Relaxed surfaces of Ta2SiAs3 (P-4m2)

Miller indices refer to the conventional cell with roughly a = 3.6 Å, c = 8.0 Å. A slab's termination, or an adsorbate's site, needn't be the most stable one. Unless it was free, the lattice is the bulk crystal's, which may come from another functional.

A (001) slab with CO2H added as an adsorbate (As24CHO2Si8Ta16), relaxed in RPBE with the first 24 atoms held:
52
Lattice="7.2629 0 0 0 7.2629 0 0 0 28.8671" pbc="T T F"
As 0 1.816 6.143
As 3.631 1.816 6.143
As 0 5.447 6.143
As 3.631 5.447 6.143
Ta 1.816 0 7.269
Ta 5.447 0 7.269
Ta 1.816 3.631 7.269
Ta 5.447 3.631 7.269
Si 0 0 9.22
Si 3.631 0 9.22
As 1.816 1.816 9.231
As 5.447 1.816 9.231
Si 0 3.631 9.22
Si 3.631 3.631 9.22
As 1.816 5.447 9.231
As 5.447 5.447 9.231
Ta 0 1.816 11.257
Ta 3.631 1.816 11.257
Ta 0 5.447 11.257
Ta 3.631 5.447 11.257
As 1.816 0 12.295
As 5.447 0 12.295
As 1.816 3.631 12.295
As 5.447 3.631 12.295
As 0.004 1.813 14.077
As 3.627 1.813 14.077
As 0.004 5.45 14.076
As 3.628 5.45 14.076
Ta 1.816 3.634 15.119
Ta 5.447 3.633 15.112
Ta 1.816 7.261 15.13
Ta 5.447 7.26 15.115
As 5.447 1.814 17.121
Si 0.002 3.633 17.136
Si 3.63 3.633 17.136
As 5.447 5.448 17.128
As 1.816 1.82 17.156
As 1.816 5.444 17.163
Si 3.637 7.262 17.167
Si 7.258 7.262 17.167
Ta 3.671 1.85 19.093
Ta 7.223 1.85 19.093
Ta 3.67 5.412 19.105
Ta 7.224 5.412 19.105
As 1.816 0.015 20.13
As 1.816 3.626 20.247
As 5.447 3.63 20.233
As 5.447 0 20.26
H 1.816 1.902 22.175
C 1.816 7.234 22.224
O 1.816 1.167 22.834
O 1.816 6.184 22.808
